Relaxed structures from a DFT study of N on O's site in amorphous InGaZnO4

They can include metastable forms and reference structures, such as a clean host or a free molecule. Learned potentials proposed many of the starting structures, and made any amorphous part.

A periodic cell (Ga24In24NO95Zn24, charge +1), relaxed in r2SCAN:
168
Lattice="12.8387 0 0 0 12.8387 0 0 0 12.8387" pbc="T T T"
O 9.305 2.963 0.013
O 3.542 3.125 0.02
O 2.526 6.122 0.137
O 12.625 9.399 0.123
In 12.643 12.614 0.187
In 6.567 12.228 0.342
O 9.836 6.543 0.452
O 9.928 9.715 0.542
O 7.108 9.995 0.505
Zn 3.09 10.6 0.459
Zn 11.348 2.807 0.614
In 8.502 8.203 0.638
In 0.828 7.717 0.716
In 1.573 2.381 0.859
O 6.216 4.22 0.905
O 2.778 8.59 0.944
Zn 9.39 11.559 0.88
Ga 5.052 2.734 1.041
O 5.448 0.996 1.113
N 5.336 5.55 1.15
O 1.512 11.644 1.281
O 4.801 11.191 1.391
O 12.586 1.541 1.602
Ga 3.428 5.124 1.567
O 11.198 11.931 1.575
Zn 8.552 3.727 1.656
Zn 11.607 9.995 1.714
Zn 10.92 6.022 1.987
O 7.953 12.289 1.962
O 1.901 4.033 2.115
O 10.601 4.026 2.09
O 12.774 6.699 2.306
Zn 4.252 12.786 2.297
O 2.639 1.201 2.378
In 6.246 9.918 2.451
O 7.66 8.188 2.565
O 4.506 3.475 2.673
Zn 6.193 6.685 2.677
O 7.561 2.379 2.788
Ga 3.135 8.145 2.796
O 7.745 5.186 2.86
Ga 1.715 12.434 2.914
Zn 11.685 0.376 3.012
O 2.935 6.3 2.989
O 4.932 8.378 3.066
Ga 8.294 0.757 3.213
O 1.713 9.055 3.472
O 11.328 9.356 3.51
O 10.127 1.393 3.603
In 0.811 5.239 3.595
O 10.158 6.718 3.616
Ga 10.717 3.168 3.726
In 6.318 3.822 3.687
Zn 9.334 8.446 3.678
In 2.859 2.75 3.768
Zn 12.817 8.161 3.825
O 3.217 11.892 3.931
O 0.382 12.767 4.064
O 12.404 3.608 4.312
O 5.457 5.73 4.341
Ga 8.862 5.659 4.254
O 6.097 10.55 4.405
O 9.417 3.958 4.812
O 2.341 4.425 4.848
O 8.192 12.699 4.806
Ga 3.64 5.78 4.897
Zn 2.253 10.268 4.859
O 4.22 1.885 5.039
O 0.126 6.67 5.012
Zn 5.099 8.951 5.118
O 8.995 9.511 5.192
O 3.471 7.527 5.409
Zn 4.145 12.817 5.421
In 10.956 10.105 5.504
Ga 7.088 11.466 5.646
Zn 9.761 0.664 5.731
O 6.706 3.702 5.746
O 11.017 12.126 5.701
O 8.219 6.325 5.832
O 0.628 10.379 5.969
O 3.705 10.056 6.202
In 0.16 12.428 6.183
Ga 8.452 3.301 6.263
In 12.527 3.239 6.369
In 6.19 6.08 6.413
O 5.846 12.743 6.411
O 10.699 2.348 6.523
O 6.167 8.165 6.529
In 4.801 3.034 6.643
O 0.705 1.517 6.694
O 4.25 5.061 6.678
Zn 8.061 8.73 6.673
Ga 12.77 6.498 6.775
O 2.721 12.68 6.926
O 8.415 1.554 7.007
O 0.716 4.805 7.18
O 11.431 9.022 7.198
In 3.046 8.218 7.28
O 7.443 10.611 7.271
Zn 9.347 6.059 7.411
O 0.954 7.773 7.645
Ga 6.821 0.853 7.659
O 11.252 5.934 7.707
Ga 3.296 11.133 7.659
Ga 0.243 9.777 7.83
Ga 2.062 1.28 7.89
O 3.123 2.732 7.88
O 8.724 4.216 7.861
O 6.005 2.434 8.207
Zn 6.006 9.777 8.25
O 12.542 11.58 8.21
In 2.449 4.634 8.302
O 8.894 7.762 8.261
In 9.994 2.277 8.49
O 2.128 9.924 8.464
O 6.214 5.92 8.611
O 2.992 6.552 8.728
O 4.578 8.586 8.83
Zn 10.539 8.786 8.902
O 4.556 11.247 8.966
O 11.937 3.158 9.101
Ga 11.808 5.006 9.208
O 7.125 0.118 9.293
In 7.022 3.934 9.307
Ga 4.744 6.805 9.291
O 10.296 0.493 9.539
O 1.363 0.829 9.528
Ga 1.032 7.586 9.566
Ga 11.388 11.859 9.579
O 0.575 5.789 9.729
O 12.614 8.994 9.69
O 10.037 10.546 9.819
O 7.147 9.421 10.04
Zn 5.338 12.697 10.032
O 8.706 2.733 10.117
In 8.09 7.455 10.144
Zn 3.549 9.882 10.146
In 8.117 11.345 10.074
O 2.375 3.785 10.341
O 10.675 5.233 10.632
O 3.994 1.072 10.705
In 0.109 2.143 10.684
O 5.515 3.795 10.831
O 7.815 5.397 10.775
Ga 2.427 0.099 10.906
O 10.074 8.05 10.875
Ga 3.91 2.936 10.99
O 2.003 8.243 11.016
O 4.511 6.566 11.084
Zn 0.751 10.004 11.217
O 2.444 11.155 11.34
O 12.151 11.45 11.27
O 6.099 11.455 11.34
In 9.433 1.268 11.435
Zn 9.236 4.216 11.392
In 1.274 5.116 11.632
Zn 10.893 9.775 11.65
Ga 6.221 9.515 11.733
Ga 10.898 6.663 11.778
O 4.419 9.26 11.848
O 11.441 1.355 11.951
In 6.092 5.584 11.98
O 7.044 7.66 12.036
O 8.581 12.346 12.032
O 1.376 0.97 12.132
Ga 3.431 7.682 12.124
O 12.641 6.529 12.231
O 0.221 3.5 12.354

A periodic cell (Ga24In24NO95Zn24, charge +1), relaxed in HSE06:
168
Lattice="12.8387 0 0 0 12.8387 0 0 0 12.8387" pbc="T T T"
O 3.548 3.108 0.016
O 2.538 6.121 0.106
O 12.626 9.384 0.133
In 12.651 12.619 0.194
In 6.562 12.228 0.37
O 9.861 6.586 0.458
O 9.918 9.735 0.544
O 7.096 10.004 0.521
Zn 3.075 10.604 0.466
Zn 11.355 2.814 0.616
In 8.509 8.221 0.644
In 0.824 7.706 0.716
In 1.577 2.384 0.854
O 6.2 4.217 0.9
O 2.76 8.579 0.933
Zn 9.397 11.585 0.874
Ga 5.051 2.726 1.041
O 5.447 0.991 1.121
N 5.35 5.506 1.123
O 1.508 11.663 1.296
O 4.793 11.188 1.398
Ga 3.432 5.131 1.542
O 12.597 1.55 1.598
O 11.21 11.935 1.568
Zn 8.559 3.707 1.656
Zn 11.599 9.998 1.721
Zn 10.914 6.018 1.998
O 7.967 12.317 1.951
O 1.917 4.036 2.096
O 10.598 4.017 2.103
O 12.784 6.687 2.304
Zn 4.243 12.784 2.304
O 2.631 1.216 2.383
In 6.223 9.895 2.445
O 7.656 8.181 2.548
O 4.528 3.46 2.675
Zn 6.191 6.663 2.662
O 7.567 2.375 2.793
Ga 3.13 8.136 2.784
O 7.747 5.169 2.868
Ga 1.706 12.46 2.926
Zn 11.688 0.385 2.999
O 2.943 6.297 2.965
O 4.924 8.364 3.05
Ga 8.299 0.758 3.221
O 1.726 9.047 3.48
O 11.34 9.344 3.524
O 10.132 1.391 3.612
In 0.815 5.23 3.584
O 10.144 6.695 3.627
Ga 10.715 3.164 3.738
In 6.324 3.814 3.683
Zn 9.321 8.419 3.683
In 2.881 2.764 3.754
Zn 12.832 8.148 3.836
O 3.205 11.916 3.938
O 0.369 12.77 4.072
O 12.402 3.61 4.312
Ga 8.861 5.63 4.266
O 5.455 5.715 4.327
O 6.099 10.535 4.385
O 9.415 3.934 4.828
O 2.339 4.427 4.817
O 8.188 12.692 4.803
Ga 3.642 5.776 4.884
Zn 2.256 10.278 4.859
O 0.128 6.641 5.012
O 4.196 1.9 5.053
Zn 5.098 8.938 5.118
O 9.002 9.47 5.201
Zn 4.124 0.003 5.446
O 3.461 7.514 5.407
In 10.931 10.097 5.499
Ga 7.062 11.47 5.631
Zn 9.762 0.661 5.732
O 6.693 3.682 5.732
O 11.003 12.104 5.718
O 8.213 6.273 5.844
O 0.65 10.409 5.988
O 3.704 10.044 6.208
In 0.129 12.428 6.187
In 12.55 3.21 6.349
Ga 8.426 3.307 6.273
In 6.181 6.055 6.395
O 5.854 12.76 6.399
O 10.736 2.326 6.545
O 6.163 8.119 6.498
In 4.796 3.03 6.649
O 4.246 5.042 6.646
O 0.72 1.494 6.694
Zn 8.03 8.724 6.677
Ga 12.788 6.465 6.775
O 8.425 1.561 7.005
O 2.76 12.683 6.973
O 0.714 4.769 7.19
O 11.433 9.066 7.201
O 7.403 10.59 7.235
In 3.042 8.205 7.272
Zn 9.348 6.06 7.426
O 0.951 7.76 7.636
Ga 6.833 0.854 7.653
O 11.262 5.933 7.708
Ga 3.294 11.112 7.665
Ga 0.242 9.8 7.83
Ga 2.065 1.277 7.903
O 3.119 2.733 7.88
O 8.724 4.207 7.866
O 6.02 2.437 8.191
O 12.543 11.597 8.227
In 2.453 4.628 8.298
O 8.887 7.762 8.283
Zn 5.995 9.81 8.282
In 9.999 2.289 8.487
O 2.124 9.907 8.458
O 6.178 5.865 8.575
O 3.003 6.536 8.698
O 4.581 8.572 8.805
Zn 10.528 8.819 8.894
O 4.545 11.229 8.981
O 11.918 3.169 9.146
Ga 11.808 5.014 9.215
O 7.113 0.085 9.272
In 7.014 3.938 9.302
Ga 4.747 6.794 9.265
O 1.361 0.859 9.545
O 10.325 0.529 9.556
Ga 1.02 7.598 9.551
Ga 11.383 11.871 9.589
O 0.571 5.803 9.73
O 12.615 9.006 9.684
O 10.019 10.576 9.827
Zn 5.332 12.684 10.04
O 8.702 2.738 10.109
O 7.153 9.443 10.063
Zn 3.529 9.86 10.146
In 8.111 11.365 10.129
In 8.118 7.49 10.176
O 2.418 3.826 10.337
O 10.671 5.267 10.631
O 3.988 1.076 10.699
In 0.081 2.129 10.696
O 5.529 3.794 10.836
O 7.799 5.428 10.759
Ga 2.421 0.111 10.913
O 10.09 8.069 10.884
Ga 3.922 2.94 10.99
O 2.019 8.251 10.98
O 4.535 6.594 11.064
Zn 0.746 10.009 11.217
O 2.436 11.167 11.342
O 12.145 11.456 11.282
In 9.443 1.297 11.434
Zn 9.227 4.237 11.362
O 6.115 11.471 11.367
In 1.281 5.115 11.615
Ga 6.218 9.525 11.748
Zn 10.895 9.79 11.659
Ga 10.914 6.682 11.783
O 4.42 9.258 11.849
O 11.439 1.351 11.969
In 6.086 5.594 11.963
O 7.064 7.678 12.047
O 8.583 12.388 12.034
O 1.369 0.972 12.14
Ga 3.427 7.683 12.103
O 12.657 6.526 12.226
O 0.242 3.499 12.336
O 9.321 2.99 12.831

A periodic cell (Ga24In24NO95Zn24, net moment 1 μB), relaxed in r2SCAN:
168
Lattice="12.8387 0 0 0 12.8387 0 0 0 12.8387" pbc="T T T"
O 2.434 6.128 0.128
O 12.622 9.389 0.15
In 12.668 12.613 0.164
In 6.573 12.222 0.35
O 6.7 3.699 0.396
O 9.801 6.552 0.461
O 7.089 10.006 0.537
Zn 3.084 10.579 0.474
Zn 11.376 2.795 0.605
O 9.919 9.706 0.56
In 0.798 7.687 0.72
In 8.472 8.205 0.679
In 1.635 2.379 0.835
Ga 5.232 2.743 0.895
Zn 9.4 11.563 0.873
O 2.756 8.571 0.976
O 5.441 0.962 1.131
N 5.109 5.995 1.188
O 1.523 11.659 1.293
O 4.775 11.174 1.408
Zn 8.39 3.601 1.494
O 12.618 1.545 1.58
Ga 3.385 5.238 1.597
O 11.213 11.938 1.559
Zn 11.599 9.999 1.73
Zn 10.867 5.985 1.988
O 7.973 12.293 1.966
O 1.936 4.045 2.096
O 10.51 4.019 2.074
O 12.725 6.675 2.309
Zn 4.24 12.79 2.282
O 2.646 1.21 2.387
O 4.615 3.597 2.486
In 6.209 9.937 2.481
O 7.615 8.22 2.61
Zn 6.114 6.752 2.731
O 7.627 5.208 2.829
Ga 3.081 8.168 2.837
O 7.564 2.359 2.879
Ga 1.709 12.448 2.932
Zn 11.693 0.408 2.979
O 2.803 6.337 3.06
Ga 8.296 0.734 3.244
O 4.854 8.459 3.18
O 1.655 9.088 3.491
O 11.299 9.355 3.528
O 10.133 1.385 3.623
In 0.792 5.225 3.602
O 10.09 6.715 3.597
In 3.002 2.814 3.661
Ga 10.646 3.19 3.705
In 6.306 3.815 3.718
Zn 9.305 8.454 3.707
Zn 12.782 8.143 3.825
O 3.205 11.91 3.956
O 0.352 12.742 4.068
Ga 8.775 5.661 4.208
O 12.347 3.625 4.29
O 5.384 5.732 4.373
O 6.093 10.589 4.431
O 9.362 3.979 4.807
O 2.345 4.373 4.835
O 8.216 12.671 4.832
Zn 2.232 10.272 4.886
O 4.349 1.943 4.954
Ga 3.58 5.783 4.957
O 0.094 6.659 5.021
Zn 5.073 8.995 5.154
O 8.986 9.509 5.231
Zn 4.174 0.02 5.398
O 3.4 7.515 5.475
In 10.951 10.091 5.534
Zn 9.772 0.682 5.735
Ga 7.099 11.463 5.681
O 6.686 3.76 5.783
O 8.182 6.344 5.814
O 10.991 12.108 5.769
O 0.605 10.372 5.993
O 3.683 10.043 6.221
In 0.135 12.418 6.194
In 12.529 3.231 6.335
Ga 8.431 3.325 6.276
In 6.158 6.096 6.429
O 5.848 12.752 6.419
O 10.692 2.366 6.523
O 6.132 8.186 6.554
O 0.686 1.501 6.708
In 4.792 3.044 6.652
O 4.209 5.062 6.727
Zn 8.042 8.723 6.702
Ga 12.762 6.495 6.79
O 2.761 12.69 6.915
O 8.405 1.573 6.996
O 0.72 4.797 7.151
O 11.429 8.991 7.222
O 7.428 10.601 7.307
Zn 9.326 6.066 7.387
In 3.057 8.194 7.352
Ga 6.825 0.86 7.666
O 11.235 5.923 7.704
O 0.961 7.747 7.677
Ga 3.295 11.132 7.664
Ga 2.058 1.258 7.887
O 3.109 2.718 7.869
O 8.716 4.231 7.873
Ga 0.238 9.759 7.858
O 6.003 2.432 8.2
O 12.542 11.56 8.229
In 2.42 4.613 8.317
O 8.863 7.742 8.28
Zn 5.993 9.732 8.28
In 9.983 2.28 8.491
O 2.124 9.924 8.476
O 6.234 5.957 8.617
O 2.984 6.503 8.825
O 4.566 8.533 8.889
Zn 10.508 8.759 8.918
O 4.552 11.208 8.975
O 11.925 3.154 9.107
Ga 11.754 4.996 9.217
O 7.122 0.098 9.286
In 6.992 3.948 9.321
Ga 4.745 6.742 9.385
O 10.262 0.458 9.492
O 1.365 0.778 9.513
Ga 1.021 7.561 9.6
Ga 11.38 11.845 9.59
O 0.536 5.768 9.724
O 12.613 8.973 9.71
O 10.028 10.528 9.821
O 7.127 9.397 10.05
Zn 5.346 12.662 10.027
O 8.675 2.702 10.107
In 8.106 11.32 10.072
In 8.034 7.403 10.166
Zn 3.542 9.851 10.171
O 2.229 3.672 10.338
O 3.989 1.041 10.644
O 5.332 3.909 10.643
O 10.621 5.214 10.638
In 0.185 2.168 10.665
O 7.76 5.365 10.822
Ga 2.436 0.063 10.89
Ga 3.857 2.902 10.939
O 10.045 8.038 10.865
O 2.012 8.226 11.034
O 4.574 6.561 11.184
Zn 0.742 9.977 11.237
O 6.107 11.437 11.348
O 12.139 11.408 11.276
In 9.492 1.232 11.406
Zn 9.176 4.17 11.407
O 2.432 11.13 11.351
In 1.214 5.109 11.63
Zn 10.873 9.753 11.661
Ga 10.841 6.648 11.779
Ga 6.219 9.484 11.762
O 11.524 1.285 11.864
O 4.407 9.264 11.889
O 8.595 12.33 12.023
O 1.427 0.965 12.125
O 7.048 7.664 12.069
In 6.076 5.433 12.162
O 12.592 6.536 12.208
Ga 3.446 7.663 12.168
O 0.218 3.486 12.391
O 9.468 2.875 12.804
O 3.611 3.074 12.807

A periodic cell (Ga24In24NO95Zn24, net moment 1 μB), relaxed in HSE06:
168
Lattice="12.8387 0 0 0 12.8387 0 0 0 12.8387" pbc="T T T"
O 2.445 6.125 0.1
O 12.626 9.371 0.157
In 12.67 12.622 0.171
O 6.691 3.691 0.393
In 6.568 12.222 0.378
O 9.826 6.595 0.466
Zn 3.068 10.58 0.482
Zn 11.383 2.806 0.604
O 9.91 9.726 0.564
O 7.078 10.022 0.556
In 0.8 7.675 0.718
In 8.48 8.225 0.686
In 1.637 2.38 0.83
Ga 5.23 2.732 0.895
Zn 9.407 11.588 0.871
O 2.745 8.558 0.964
O 5.44 0.955 1.141
N 5.112 5.973 1.169
O 1.515 11.678 1.305
O 4.764 11.169 1.416
Zn 8.383 3.582 1.483
O 12.627 1.552 1.576
Ga 3.377 5.246 1.581
O 11.224 11.942 1.555
Zn 11.595 10.003 1.735
Zn 10.862 5.982 1.997
O 7.987 12.326 1.955
O 1.945 4.046 2.08
O 10.516 4.011 2.083
O 12.737 6.665 2.307
Zn 4.232 12.786 2.291
O 2.639 1.225 2.389
O 4.628 3.584 2.485
In 6.187 9.916 2.476
O 7.616 8.219 2.596
Zn 6.12 6.737 2.728
O 7.631 5.2 2.845
Ga 3.079 8.162 2.826
O 7.567 2.36 2.882
Ga 1.7 12.474 2.94
Zn 11.696 0.414 2.973
O 2.804 6.336 3.041
O 4.849 8.445 3.168
Ga 8.301 0.74 3.251
O 1.669 9.082 3.498
O 11.314 9.344 3.54
O 10.135 1.385 3.628
In 3.016 2.827 3.646
In 0.794 5.22 3.593
O 10.082 6.693 3.608
Ga 10.646 3.187 3.712
In 6.309 3.814 3.708
Zn 9.298 8.43 3.711
Zn 12.801 8.131 3.835
O 3.194 11.935 3.959
O 0.346 12.755 4.075
Ga 8.779 5.634 4.225
O 12.346 3.627 4.293
O 5.378 5.718 4.364
O 6.094 10.576 4.411
O 9.366 3.955 4.824
O 2.341 4.376 4.804
O 8.209 12.668 4.829
Ga 3.58 5.778 4.949
Zn 2.234 10.281 4.888
O 4.32 1.956 4.965
O 0.101 6.634 5.024
Zn 5.072 8.984 5.154
O 8.999 9.466 5.242
Zn 4.15 0.045 5.422
O 3.391 7.501 5.478
In 10.934 10.083 5.529
Zn 9.772 0.675 5.736
Ga 7.07 11.47 5.665
O 6.673 3.74 5.762
O 8.177 6.295 5.827
O 10.982 12.089 5.761
O 0.625 10.402 6.011
O 3.682 10.031 6.226
In 0.106 12.42 6.197
In 12.55 3.202 6.316
Ga 8.404 3.33 6.282
In 6.148 6.075 6.413
O 5.855 12.772 6.406
O 10.732 2.335 6.546
O 6.13 8.144 6.527
O 0.707 1.481 6.703
In 4.788 3.04 6.652
O 4.199 5.041 6.699
Zn 8.013 8.719 6.706
Ga 12.781 6.46 6.79
O 8.416 1.579 6.994
O 2.798 12.691 6.959
O 0.716 4.759 7.165
O 11.43 9.036 7.229
In 3.053 8.181 7.347
O 7.39 10.584 7.268
Zn 9.326 6.066 7.405
Ga 6.836 0.862 7.661
O 11.245 5.924 7.705
O 0.959 7.733 7.67
Ga 3.294 11.111 7.669
Ga 2.064 1.255 7.899
O 3.111 2.715 7.87
O 8.717 4.22 7.875
Ga 0.235 9.783 7.86
O 6.019 2.439 8.179
O 12.536 11.579 8.242
In 2.429 4.604 8.309
O 8.853 7.74 8.305
Zn 5.986 9.756 8.309
In 9.988 2.292 8.488
O 2.121 9.907 8.469
O 6.194 5.898 8.577
O 2.995 6.485 8.8
O 4.568 8.516 8.866
Zn 10.495 8.793 8.911
O 4.541 11.188 8.989
O 11.904 3.165 9.154
Ga 11.756 5.006 9.223
O 7.11 0.069 9.266
In 6.986 3.953 9.312
Ga 4.748 6.731 9.364
O 10.285 0.491 9.509
O 1.36 0.805 9.526
Ga 1.013 7.573 9.585
Ga 11.373 11.857 9.601
O 0.531 5.784 9.729
O 12.62 8.987 9.705
O 10.011 10.558 9.829
Zn 5.34 12.647 10.034
O 8.672 2.709 10.097
O 7.134 9.423 10.067
In 8.102 11.343 10.127
In 8.064 7.439 10.204
Zn 3.524 9.828 10.171
O 2.259 3.702 10.332
O 3.978 1.036 10.637
O 10.613 5.255 10.63
In 0.161 2.16 10.676
O 5.348 3.884 10.651
O 7.739 5.394 10.809
Ga 2.425 0.069 10.896
Ga 3.859 2.897 10.937
O 10.064 8.06 10.874
O 2.03 8.227 11.003
O 4.601 6.572 11.168
Zn 0.736 9.979 11.239
O 12.132 11.416 11.288
In 9.499 1.262 11.405
Zn 9.173 4.193 11.372
O 2.423 11.137 11.353
O 6.123 11.455 11.375
In 1.222 5.107 11.613
Zn 10.874 9.771 11.67
Ga 10.859 6.668 11.785
Ga 6.221 9.494 11.775
O 11.52 1.288 11.883
O 4.413 9.258 11.884
O 8.6 12.371 12.025
O 1.418 0.967 12.129
In 6.062 5.404 12.144
Ga 3.449 7.659 12.146
O 7.074 7.697 12.078
O 12.607 6.528 12.21
O 0.238 3.487 12.374
O 9.478 2.907 12.782
O 3.615 3.051 12.802

A periodic cell (Ga24In24NO95Zn24, charge -1), relaxed in r2SCAN:
168
Lattice="12.8387 0 0 0 12.8387 0 0 0 12.8387" pbc="T T T"
O 2.403 6.118 0.147
O 12.618 9.382 0.14
In 12.683 12.611 0.161
O 6.707 3.682 0.407
In 6.577 12.223 0.375
O 9.808 6.55 0.459
O 9.926 9.714 0.543
Zn 3.094 10.535 0.483
Zn 11.396 2.815 0.585
In 0.877 7.69 0.607
O 7.103 10.027 0.562
In 8.483 8.212 0.679
In 1.645 2.391 0.825
Ga 5.229 2.735 0.888
Zn 9.412 11.566 0.864
N 4.96 6.289 1.034
O 2.773 8.579 1.064
O 5.45 0.962 1.163
O 1.516 11.647 1.305
O 4.777 11.176 1.424
Zn 8.408 3.618 1.485
O 12.623 1.559 1.567
Ga 3.438 5.258 1.615
O 11.226 11.939 1.554
Zn 11.61 9.988 1.711
Zn 10.906 6.014 1.974
O 8.004 12.322 1.959
O 1.957 4.043 2.096
O 10.525 4.041 2.058
O 12.761 6.703 2.259
Zn 4.236 12.784 2.299
O 2.648 1.204 2.38
O 4.606 3.629 2.463
In 6.191 9.921 2.496
Zn 6.046 6.754 2.629
O 7.601 8.218 2.601
O 7.626 5.224 2.786
O 7.576 2.38 2.876
Ga 3.058 8.169 2.91
Ga 1.705 12.446 2.937
Zn 11.697 0.421 2.964
O 2.803 6.324 3.099
Ga 8.304 0.755 3.241
O 4.829 8.487 3.247
O 11.279 9.354 3.508
O 10.139 1.401 3.611
In 0.805 5.238 3.568
O 10.086 6.727 3.577
O 1.635 9.089 3.557
In 3 2.815 3.651
Ga 10.65 3.206 3.686
In 6.308 3.842 3.687
Zn 9.279 8.457 3.702
Zn 12.765 8.133 3.791
O 3.191 11.907 3.974
O 0.353 12.781 4.069
Ga 8.765 5.671 4.176
O 12.357 3.625 4.26
O 5.38 5.742 4.334
O 6.08 10.622 4.436
O 9.367 3.992 4.791
O 2.331 4.356 4.84
O 8.21 12.694 4.831
O 4.338 1.917 4.934
Zn 2.228 10.283 4.924
Ga 3.577 5.771 4.952
O 0.068 6.645 5
Zn 5.066 9.019 5.187
O 8.957 9.526 5.219
Zn 4.166 -0.001 5.423
O 3.386 7.493 5.502
In 10.934 10.101 5.497
Zn 9.771 0.7 5.727
O 6.69 3.748 5.747
Ga 7.096 11.48 5.685
O 10.978 12.119 5.728
O 8.176 6.337 5.791
O 0.576 10.389 5.983
In 0.113 12.428 6.19
In 12.552 3.222 6.295
Ga 8.43 3.335 6.259
O 3.67 10.036 6.26
In 6.149 6.105 6.407
O 5.854 12.774 6.428
O 10.711 2.367 6.511
In 4.805 3.02 6.622
O 6.132 8.19 6.563
O 0.699 1.495 6.716
O 4.233 5.031 6.687
Zn 8.029 8.748 6.712
Ga 12.756 6.483 6.773
O 2.778 12.665 6.948
O 8.416 1.583 6.999
O 0.714 4.786 7.14
O 11.39 8.999 7.178
O 7.405 10.611 7.311
Zn 9.321 6.075 7.37
In 3.02 8.174 7.376
Ga 6.836 0.87 7.679
O 11.228 5.913 7.689
O 0.918 7.739 7.69
Ga 3.266 11.101 7.73
O 3.12 2.702 7.85
Ga 0.193 9.761 7.832
Ga 2.07 1.24 7.897
O 8.721 4.234 7.858
O 6.016 2.447 8.182
O 12.508 11.57 8.209
In 2.422 4.593 8.294
O 8.854 7.745 8.274
Zn 5.957 9.755 8.312
In 9.995 2.296 8.481
O 2.056 9.907 8.473
O 6.24 5.948 8.593
O 3.015 6.462 8.765
O 4.546 8.517 8.903
Zn 10.492 8.767 8.905
O 4.522 11.148 9.032
O 11.931 3.151 9.113
Ga 11.759 4.994 9.207
O 7.104 0.094 9.295
In 6.99 3.961 9.315
Ga 4.742 6.724 9.384
O 10.262 0.468 9.484
O 1.374 0.754 9.52
Ga 0.919 7.601 9.629
Ga 11.377 11.849 9.593
O 0.542 5.769 9.696
O 12.475 8.983 9.671
O 10.019 10.542 9.829
O 7.119 9.412 10.044
Zn 5.326 12.612 10.026
O 8.681 2.708 10.095
In 8.105 11.329 10.087
In 8.015 7.405 10.162
O 2.237 3.652 10.318
Zn 3.455 9.615 10.284
O 3.99 1.02 10.628
O 10.605 5.223 10.609
In 0.211 2.17 10.662
O 5.363 3.849 10.657
O 7.747 5.368 10.832
Ga 2.45 0.031 10.901
Ga 3.866 2.877 10.922
O 10.01 8.038 10.874
O 1.938 8.306 10.985
O 4.591 6.502 11.155
Zn 0.752 9.97 11.23
O 12.169 11.412 11.261
In 9.504 1.244 11.398
Zn 9.172 4.18 11.395
O 2.474 11.11 11.385
O 6.111 11.436 11.374
In 1.257 5.13 11.596
Zn 10.894 9.732 11.642
Ga 10.83 6.649 11.765
Ga 6.235 9.499 11.775
O 11.539 1.288 11.855
O 4.449 9.166 11.995
O 8.6 12.348 12.022
O 1.442 0.958 12.125
O 12.589 6.546 12.147
O 7.073 7.694 12.064
In 6.067 5.404 12.2
O 0.242 3.504 12.37
Ga 3.928 7.459 12.662
O 9.485 2.889 12.792
O 3.618 3.044 12.789
